Relaxed structures: I-43d Bi4Ge3O12(110) on F-43m SiC(110)

1 cell of Bi4Ge3O12(110) on 6 of SiC(110), with [1-1-1] along [1-1-4]; the film is strained by +1.8% and +1.8% in the plane and −0.6% along its normal. The learned potential PET-MAD placed the film on the substrate, for up to three pairs of terminations. DFT then relaxed up to 6 Å on each side of the interface, with the rest of the substrate held and the rest of the film rigid, and the same atoms of each slab alone.

The interface (20 Bi, 72 C, 15 Ge, 60 O and 72 Si atoms), relaxed in r2SCAN+rVV10:
239
Lattice="3.0762 8.7007 0 -9.2285 0 0 0 0 50.4" pbc="T T F"
C -6.155 1.129 7.23
C -3.079 1.129 7.23
C -0.002 1.129 7.23
C -6.155 5.479 7.23
C -3.079 5.479 7.23
C -0.002 5.479 7.23
Si -7.694 1.952 7.467
Si -4.618 1.952 7.467
Si -1.542 1.952 7.467
Si -4.618 6.303 7.467
Si -1.542 6.303 7.467
Si 1.534 6.303 7.467
Si -6.154 0.003 8.699
Si -3.077 0.003 8.699
Si -0.001 0.003 8.699
C -7.692 3.291 8.736
C -4.616 3.291 8.736
C -1.54 3.291 8.736
Si -6.154 4.353 8.699
Si -3.077 4.353 8.699
Si -0.001 4.353 8.699
C -4.616 7.641 8.736
C -1.54 7.641 8.736
C 1.536 7.641 8.736
C -6.154 1.085 10.281
C -3.078 1.085 10.281
C -0.002 1.085 10.281
Si -7.692 2.173 10.307
Si -4.616 2.173 10.307
Si -1.539 2.173 10.307
C -6.154 5.435 10.281
C -3.078 5.435 10.281
C -0.002 5.435 10.281
Si -4.616 6.523 10.307
Si -1.539 6.523 10.307
Si 1.537 6.523 10.307
Si -6.153 0.003 11.821
Si -3.077 0.003 11.821
Si -0.001 0.003 11.821
C -7.692 3.267 11.825
C -4.616 3.267 11.825
C -1.54 3.267 11.825
Si -6.153 4.353 11.821
Si -3.077 4.353 11.821
Si -0.001 4.353 11.821
C -4.616 7.617 11.825
C -1.54 7.617 11.825
C 1.536 7.617 11.825
C -6.152 1.088 13.36
C -3.076 1.088 13.36
C 0 1.088 13.36
Si -7.69 2.175 13.36
Si -4.614 2.175 13.36
Si -1.538 2.175 13.36
C -6.152 5.438 13.36
C -3.076 5.438 13.36
C 0 5.438 13.36
Si -4.614 6.526 13.36
Si -1.538 6.526 13.36
Si 1.538 6.526 13.36
Si -6.152 0 14.898
Si -3.076 0 14.898
Si 0 0 14.898
C -7.69 3.263 14.898
C -4.614 3.263 14.898
C -1.538 3.263 14.898
Si -6.152 4.35 14.898
Si -3.076 4.35 14.898
Si 0 4.35 14.898
C -4.614 7.613 14.898
C -1.538 7.613 14.898
C 1.538 7.613 14.898
C -6.152 1.088 16.436
C -3.076 1.088 16.436
C 0 1.088 16.436
Si -7.69 2.175 16.436
Si -4.614 2.175 16.436
Si -1.538 2.175 16.436
C -6.152 5.438 16.436
C -3.076 5.438 16.436
C 0 5.438 16.436
Si -4.614 6.526 16.436
Si -1.538 6.526 16.436
Si 1.538 6.526 16.436
Si -6.152 0 17.974
Si -3.076 0 17.974
Si 0 0 17.974
C -7.69 3.263 17.974
C -4.614 3.263 17.974
C -1.538 3.263 17.974
Si -6.152 4.35 17.974
Si -3.076 4.35 17.974
Si 0 4.35 17.974
C -4.614 7.613 17.974
C -1.538 7.613 17.974
C 1.538 7.613 17.974
C -6.157 1.095 19.51
C -3.071 1.093 19.512
C -0.002 1.088 19.519
Si -7.696 2.184 19.532
Si -4.617 2.182 19.516
Si -1.532 2.181 19.509
C -6.154 5.428 19.54
C -3.078 5.445 19.49
C 0.003 5.44 19.514
Si -4.622 6.525 19.515
Si -1.537 6.524 19.5
Si 1.544 6.521 19.525
C -4.611 3.264 21.045
C -1.537 3.278 21.029
Si -3.08 4.361 21.014
C -1.533 7.612 21.026
Si -3.085 8.69 21.021
Si 0.008 8.683 21.025
Si 0 0.002 21.062
C -7.699 3.267 21.095
Si -6.152 4.342 21.106
Si -0.001 4.358 21.055
C -4.632 7.601 21.053
C 1.548 7.593 21.087
C -3.084 5.48 22.504
C -6.159 1.149 22.577
C -3.053 1.121 22.569
C -0.02 1.102 22.606
Si -4.597 2.196 22.607
Si -1.524 2.214 22.578
C -0.002 5.438 22.605
Si -4.634 6.506 22.632
Si -1.54 6.515 22.585
Si -7.723 2.179 22.654
C -6.159 5.375 22.729
Si 1.549 6.481 22.65
Si -3.087 8.485 23.779
Si -0.036 8.523 23.853
Si -3.09 4.395 23.971
C -1.554 7.665 24.022
C -4.516 3.231 24.105
C -1.577 3.35 24.052
C -4.617 7.647 24.078
Si -6.113 8.652 24.092
Si -0.036 4.386 24.155
C 1.529 7.654 24.168
C -7.757 3.244 24.262
Si -6.078 4.175 24.298
O -3.097 5.341 25.321
O 0.117 0.765 25.528
O 0.074 5.211 25.549
Bi -2.649 2.131 25.756
O -5.898 4.941 25.802
Ge 0.768 2.396 25.961
Bi 1.268 6.701 26.306
Ge -4.24 4.917 26.565
O -0.627 7.624 26.806
O -0.711 2.822 26.88
Bi -3.839 8.151 26.931
O -7.18 2.018 27.107
O -3.717 3.373 27.22
O -4.082 6.136 27.784
O -2.528 1.072 28.034
O -5.454 8.398 28.263
Ge -0.7 8.564 28.257
O -5.47 0.308 28.493
Bi -6.194 2.639 28.985
Bi -1.28 2.384 29.147
O -7.657 4.184 29.35
O -0.36 7.59 29.668
Ge -5.303 8.659 29.964
O -7.524 1.484 30.23
O -0.798 0.504 30.343
Bi -2.439 6.197 30.291
O -3.018 2.203 30.517
O -0.93 4.676 30.508
Ge 0.822 4.793 30.796
O -4.654 7.467 31.066
O 1.453 6.377 31.243
Bi 0.58 8.377 31.422
O -5.528 2.875 31.466
O -3.616 4.906 31.609
Ge -3.813 3.164 31.746
O -1.613 7.088 32.029
O 1.026 3.817 32.275
Bi -7.11 1.962 32.675
Bi -5.571 6.312 32.67
O 2.568 8.17 33.068
O -3.152 2.74 33.316
Ge -2.275 7.513 33.6
O -5.153 0.553 33.737
Bi -0.958 4.031 33.922
O -3.99 7.223 33.881
O -0.084 2.031 34.103
O -6.19 3.117 34.278
Ge -0.726 0.447 34.512
O -1.407 6.495 34.74
O -2.437 0.367 34.917
Bi -4.038 1.85 35.1
O -6.008 5.758 35.147
O 0.637 4.657 35.293
Ge -6.879 4.258 35.424
O -2.069 3.495 35.711
O -6.001 8.628 35.944
Bi -0.013 6.958 36.349
Bi -4.632 6.96 36.356
O -1.388 8.625 36.758
O -6.681 3.491 36.99
Ge -2.266 4.258 37.278
O -3.977 4.66 37.412
Bi 0.576 1.852 37.602
O -1.392 5.757 37.556
O -7.053 0.367 37.784
O -6.022 6.495 37.967
Ge -5.342 0.445 38.189
O -1.451 3.153 38.34
O -4.74 2.083 38.38
O -0.632 0.484 38.843
Bi -5.571 4.07 38.79
O 0.566 7.085 38.798
Ge 2.261 7.459 39.07
Bi -2.649 1.843 39.585
O -7.752 2.408 39.558
O -1.814 8.416 39.793
Bi -0.856 5.963 40.032
O -3.613 3.772 40.153
O -6.434 7.025 40.669
O 0.867 4.792 40.79
O -1.135 2.722 40.92
Ge 0.66 3.056 40.95
O -3.341 6.334 41.186
Bi -4.409 8.21 41.572
Ge -1.241 8.629 41.629
Ge -3.77 4.701 41.668
O -0.275 7.188 41.692
O -3.218 1.285 41.793
O -5.471 4.545 42.038
Bi -6.898 6.016 42.506
O -5.69 0.111 42.609
O 0.736 2.433 42.571
O -2.641 4.121 42.885
Bi -1.585 2.316 42.967
O -5.458 7.412 43.153

The strained slab of I-43d Bi4Ge3O12(110) alone (20 Bi, 15 Ge and 60 O atoms), relaxed in r2SCAN+rVV10:
95
Lattice="3.0762 8.7007 0 -9.2285 0 0 0 0 32" pbc="T T F"
O -0.195 2.611 6.978
O -3.517 4.069 7.642
Bi -2.233 2.395 7.744
O 1.356 4.878 8.125
O -5.397 6.39 8.095
Ge 0.592 3.352 8.344
Bi -3.799 8.272 8.577
Ge -4.19 5.226 8.742
O 0.501 7.662 8.835
O -7.561 2.236 9.192
O -1.015 3.489 9.237
O -2.975 6.422 9.261
O -5.127 0.469 9.52
Bi 2.095 6.261 9.486
O -2.605 1.525 9.873
Ge -0.414 8.651 9.922
O -5.046 4.536 10.11
O -5.078 8.158 10.238
Bi -6.157 2.719 10.806
Bi -1.165 2.478 11.25
O -7.639 4.272 11.265
O -0.568 7.92 11.533
O -0.93 0.21 11.944
Ge -5.326 8.685 11.868
O -7.76 1.564 12.212
Bi -2.517 6.273 12.163
O -0.941 4.751 12.343
O -2.949 2.243 12.483
Ge 0.798 4.827 12.722
O -4.682 7.497 12.964
O 1.425 6.408 13.141
Bi 0.551 8.408 13.32
O -5.556 2.905 13.365
O -3.645 4.936 13.507
Ge -3.842 3.195 13.644
O -1.642 7.119 13.928
O 0.997 3.847 14.173
Bi -7.138 1.993 14.573
Bi -5.599 6.342 14.569
O 2.54 8.201 14.966
O -3.18 2.771 15.215
Ge -2.303 7.544 15.498
O -5.182 0.584 15.635
Bi -0.986 4.061 15.821
O -4.018 7.254 15.779
O -0.112 2.061 16.001
O -6.218 3.147 16.177
Ge -0.755 0.478 16.41
O -1.435 6.525 16.638
O -2.466 0.398 16.816
Bi -4.066 1.88 16.998
O -6.037 5.789 17.046
O 0.609 4.687 17.192
Ge -6.907 4.288 17.323
O -2.097 3.525 17.609
O -6.03 8.659 17.843
Bi -0.042 6.989 18.247
Bi -4.66 6.991 18.254
O -1.417 8.655 18.656
O -6.709 3.521 18.888
Ge -2.294 4.289 19.176
O -4.005 4.69 19.31
Bi 0.547 1.883 19.5
O -1.42 5.787 19.454
O -7.082 0.398 19.682
O -6.05 6.526 19.865
Ge -5.371 0.476 20.088
O -1.479 3.184 20.239
O -4.768 2.114 20.278
O -0.66 0.514 20.741
Bi -5.599 4.101 20.688
O 0.537 7.116 20.696
Ge 2.232 7.49 20.968
Bi -2.678 1.873 21.483
O -7.78 2.438 21.457
O -1.842 8.447 21.692
Bi -0.884 5.993 21.931
O -3.642 3.802 22.052
O -6.462 7.055 22.567
O 0.838 4.823 22.688
O -1.164 2.752 22.818
Ge 0.631 3.086 22.849
O -3.37 6.364 23.084
Bi -4.437 8.24 23.47
Ge -1.269 8.659 23.527
Ge -3.798 4.731 23.566
O -0.304 7.219 23.59
O -3.246 1.316 23.691
O -5.499 4.576 23.936
Bi -6.926 6.047 24.405
O -5.719 0.142 24.507
O 0.708 2.464 24.469
O -2.67 4.152 24.783
Bi -1.614 2.346 24.865
O -5.486 7.442 25.051

The interface (20 Bi, 72 C, 15 Ge, 60 O and 72 Si atoms), relaxed in r2SCAN+rVV10:
239
Lattice="3.0762 8.7007 0 -9.2285 0 0 0 0 50.4" pbc="T T F"
C -6.155 1.129 6.823
C -3.079 1.129 6.823
C -0.002 1.129 6.823
C -6.155 5.479 6.823
C -3.079 5.479 6.823
C -0.002 5.479 6.823
Si -7.694 1.952 7.061
Si -4.618 1.952 7.061
Si -1.542 1.952 7.061
Si -4.618 6.303 7.061
Si -1.542 6.303 7.061
Si 1.534 6.303 7.061
Si -6.154 0.003 8.292
Si -3.077 0.003 8.292
Si -0.001 0.003 8.292
C -7.692 3.291 8.33
C -4.616 3.291 8.33
C -1.54 3.291 8.33
Si -6.154 4.353 8.292
Si -3.077 4.353 8.292
Si -0.001 4.353 8.292
C -4.616 7.641 8.33
C -1.54 7.641 8.33
C 1.536 7.641 8.33
C -6.154 1.085 9.874
C -3.078 1.085 9.874
C -0.002 1.085 9.874
Si -7.692 2.173 9.901
Si -4.616 2.173 9.901
Si -1.539 2.173 9.901
C -6.154 5.435 9.874
C -3.078 5.435 9.874
C -0.002 5.435 9.874
Si -4.616 6.523 9.901
Si -1.539 6.523 9.901
Si 1.537 6.523 9.901
Si -6.153 0.003 11.415
Si -3.077 0.003 11.415
Si -0.001 0.003 11.415
C -7.692 3.267 11.419
C -4.616 3.267 11.419
C -1.54 3.267 11.419
Si -6.153 4.353 11.415
Si -3.077 4.353 11.415
Si -0.001 4.353 11.415
C -4.616 7.617 11.419
C -1.54 7.617 11.419
C 1.536 7.617 11.419
C -6.152 1.088 12.954
C -3.076 1.088 12.954
C 0 1.088 12.954
Si -7.69 2.175 12.954
Si -4.614 2.175 12.954
Si -1.538 2.175 12.954
C -6.152 5.438 12.954
C -3.076 5.438 12.954
C 0 5.438 12.954
Si -4.614 6.526 12.954
Si -1.538 6.526 12.954
Si 1.538 6.526 12.954
Si -6.152 0 14.492
Si -3.076 0 14.492
Si 0 0 14.492
C -7.69 3.263 14.492
C -4.614 3.263 14.492
C -1.538 3.263 14.492
Si -6.152 4.35 14.492
Si -3.076 4.35 14.492
Si 0 4.35 14.492
C -4.614 7.613 14.492
C -1.538 7.613 14.492
C 1.538 7.613 14.492
C -6.152 1.088 16.03
C -3.076 1.088 16.03
C 0 1.088 16.03
Si -7.69 2.175 16.03
Si -4.614 2.175 16.03
Si -1.538 2.175 16.03
C -6.152 5.438 16.03
C -3.076 5.438 16.03
C 0 5.438 16.03
Si -4.614 6.526 16.03
Si -1.538 6.526 16.03
Si 1.538 6.526 16.03
Si -6.152 0 17.568
Si -3.076 0 17.568
Si 0 0 17.568
C -7.69 3.263 17.568
C -4.614 3.263 17.568
C -1.538 3.263 17.568
Si -6.152 4.35 17.568
Si -3.076 4.35 17.568
Si 0 4.35 17.568
C -4.614 7.613 17.568
C -1.538 7.613 17.568
C 1.538 7.613 17.568
C -6.149 1.088 19.112
C -3.073 1.089 19.107
C -0.001 1.093 19.1
Si -7.69 2.18 19.109
Si -4.61 2.172 19.11
Si -1.538 2.18 19.107
C -6.146 5.442 19.103
C -3.078 5.447 19.105
C 0.004 5.433 19.124
Si -4.614 6.534 19.106
Si -1.528 6.528 19.117
Si 1.537 6.527 19.107
Si -0.004 0.009 20.634
C -7.682 3.258 20.64
C -1.545 3.289 20.649
Si -6.149 4.337 20.622
Si -3.09 4.352 20.623
C -4.609 7.623 20.645
C 1.541 7.607 20.634
Si -3.054 8.688 20.642
Si 0.006 8.697 20.648
C -4.613 3.242 20.663
Si 0.014 4.358 20.687
C -1.522 7.595 20.656
C -0.001 1.156 22.14
Si -1.544 2.173 22.15
C -6.15 1.081 22.225
C -3.05 1.067 22.204
Si -4.583 2.132 22.24
Si -7.673 2.187 22.217
C -6.148 5.457 22.164
C -3.072 5.485 22.185
Si 1.534 6.532 22.197
Si -4.64 6.555 22.198
C 0.007 5.423 22.276
Si -1.511 6.53 22.261
Si -6.153 4.156 23.482
Si -3.076 4.209 23.472
Si -3.078 8.451 23.536
Si -0.052 0.061 23.613
C -7.642 3.242 23.699
C -4.578 3.322 23.718
C -1.551 7.605 23.734
C 1.595 7.632 23.653
C -4.72 7.691 23.708
Si -0.003 8.556 23.725
C -1.517 3.294 23.779
Si 0.117 4.293 23.832
O -3.031 0.852 25.025
O -0.182 0.974 25.048
Ge -1.681 1.994 25.226
Bi -6.187 6.401 25.303
O 0.259 4.977 25.363
O -4.258 6.66 26.399
Bi -4.826 2.765 26.503
O -2.407 2.52 26.721
O -6.495 4.202 26.711
Ge 0.992 4.145 26.777
O 2.387 7.615 26.907
O 0.2 2.621 27.081
Bi -8.471 0.397 27.339
O -1.833 5.819 27.649
Ge -3.568 5.867 27.764
O -5.711 1.589 28.049
O -3.986 4.145 28.006
O 0.739 5.068 28.267
Bi -0.266 6.944 28.551
Bi -1.737 3.084 28.689
O -0.558 0.943 29.034
O -4.231 6.637 29.209
Ge -4.979 1.481 29.634
O -3.26 1.883 29.743
Bi -6.347 5.07 29.889
O -1.913 8.456 29.947
O 1.957 7.046 30.102
O -1.061 5.959 30.272
Ge 2.676 8.606 30.48
O -5.847 2.577 30.715
O -4.839 8.698 30.892
O -1.239 3.283 31.115
Bi -3.244 7.208 31.071
O 1.313 4.409 31.258
Ge -0.395 4.803 31.395
O -5.19 5.57 31.678
O -1.243 0.448 31.924
Bi -7.242 2.098 32.319
Bi -2.627 2.096 32.324
O -5.853 0.451 32.717
O -0.574 5.568 32.965
Ge -5.01 4.804 33.249
O -3.303 4.411 33.386
O -5.855 3.284 33.53
Bi 1.374 7.207 33.571
O -0.22 8.698 33.752
O -1.232 2.579 33.927
Ge -1.928 8.62 34.161
O -5.681 5.962 34.388
O -2.573 7.033 34.566
Bi -1.709 5.03 34.749
O -7.909 1.869 34.796
O 2.496 8.502 34.942
Ge -0.386 1.549 35.073
O 0.498 6.338 35.36
O -5.201 0.919 35.593
Bi -6.317 2.767 36.005
Bi -4.78 7.122 35.997
O -3.666 5.27 36.406
O -1.043 1.991 36.639
Ge 1.152 5.898 36.927
O 0.961 4.151 37.061
O -6.372 6.223 37.205
Bi -3.245 0.678 37.251
O -4.112 2.681 37.433
O -7.219 1.611 37.616
Ge -3.468 4.269 37.838
O 0.334 7.005 38.025
O -1.778 4.358 38.263
Bi -0.208 2.868 38.431
O -4.497 7.674 38.404
O -4.905 0.003 38.477
Ge -6.588 0.405 38.728
O -2.068 1.252 39.029
O -4.372 4.712 39.308
Bi -5.945 6.457 39.559
Bi -1.042 6.585 39.721
O 0.542 5.125 39.935
O -6.697 0.969 40.402
Ge -2.024 0.607 40.68
Bi -4.63 3.103 40.88
O -0.095 8.033 40.927
O 2.662 8.517 40.859
O -6.418 4.284 40.967
O -4.367 6.897 41.029
O 0.18 2.766 41.431
Ge 1.131 4.298 41.373
O -2.474 2.005 41.667
O -1.921 5.36 41.763
Bi -7.795 0.126 42.032
Ge -3.517 5.936 42.322
O -4.184 4.318 42.545
Bi -1.229 3.604 42.866
O 0.591 4.834 42.928
O -3.636 7.256 43.411

The strained slab of I-43d Bi4Ge3O12(110) alone (20 Bi, 15 Ge and 60 O atoms), relaxed in r2SCAN+rVV10:
95
Lattice="3.0762 8.7007 0 -9.2285 0 0 0 0 32" pbc="T T F"
O -3.05 1.086 6.766
O 0.915 4.991 7.237
Bi -6.543 6.315 7.335
O -0.096 0.628 7.641
Ge -1.846 0.538 7.859
Bi -4.168 2.646 8.143
O 1.253 7.544 8.427
O -4.623 6.938 8.493
Ge 1.233 4.318 8.798
O -6.234 4.709 8.778
O -2.465 1.657 9.153
O 0.702 2.717 9.206
O -1.872 6.686 9.23
Bi -8.035 0.647 9.311
O -3.269 4.269 9.329
Ge -3.464 6.054 9.491
O -5.329 1.889 9.765
O 0.627 5.134 10.239
Bi -0.213 7.113 10.45
Bi -1.524 2.991 10.617
O -0.413 0.913 10.864
O -4.068 6.341 11.133
Ge -4.836 1.594 11.438
Bi -6.212 5.086 11.74
O -1.965 8.575 11.672
O -3.152 2.029 11.761
O 2.121 7.054 11.934
O -1.076 5.959 12.131
Ge 2.792 8.61 12.342
O -5.746 2.607 12.556
O -7.815 0.026 12.733
Bi -3.144 7.237 12.912
O -1.139 3.313 12.956
O 1.413 4.438 13.098
Ge -0.294 4.833 13.236
O -5.09 5.599 13.519
O -1.143 0.477 13.765
Bi -7.141 2.127 14.16
Bi -2.527 2.125 14.165
O -5.752 0.48 14.558
O -0.474 5.598 14.806
Ge -4.91 4.833 15.09
O -3.203 4.44 15.226
O -5.755 3.313 15.371
Bi 1.474 7.236 15.412
O -3.196 0.026 15.593
O -1.132 2.608 15.768
Ge -1.827 8.649 16.002
O -5.581 5.991 16.23
O -2.473 7.062 16.407
O -7.809 1.899 16.637
Bi -1.609 5.059 16.59
O 2.596 8.531 16.783
Ge -0.285 1.578 16.914
O 0.599 6.367 17.201
O -5.101 0.949 17.434
Bi -6.217 2.796 17.846
Bi -4.68 7.151 17.838
O -3.566 5.299 18.247
O -0.943 2.02 18.48
Ge 1.253 5.927 18.768
O 1.061 4.18 18.902
O -6.271 6.252 19.046
Bi -3.145 0.708 19.092
O -4.012 2.71 19.274
O -7.118 1.641 19.457
Ge -3.368 4.298 19.679
O 0.434 7.034 19.866
O -1.678 4.387 20.104
O -4.397 7.703 20.245
O -4.805 0.032 20.317
Bi -0.108 2.897 20.272
Ge -6.488 0.434 20.569
O -1.968 1.281 20.87
O -4.272 4.741 21.149
Bi -5.844 6.486 21.4
Bi -0.941 6.614 21.562
O 0.642 5.154 21.776
O -6.597 0.998 22.243
Ge -1.924 0.636 22.521
Bi -4.53 3.133 22.721
O 2.762 8.546 22.7
O -6.318 4.313 22.808
O 0.005 8.062 22.768
O -4.267 6.927 22.869
Ge 1.231 4.327 23.214
O 0.28 2.795 23.272
O -2.374 2.035 23.509
O -1.821 5.389 23.604
Bi -7.695 0.155 23.873
Ge -3.417 5.965 24.163
O -4.083 4.348 24.386
Bi -1.129 3.634 24.706
O 0.691 4.864 24.769
O -3.536 7.285 25.252
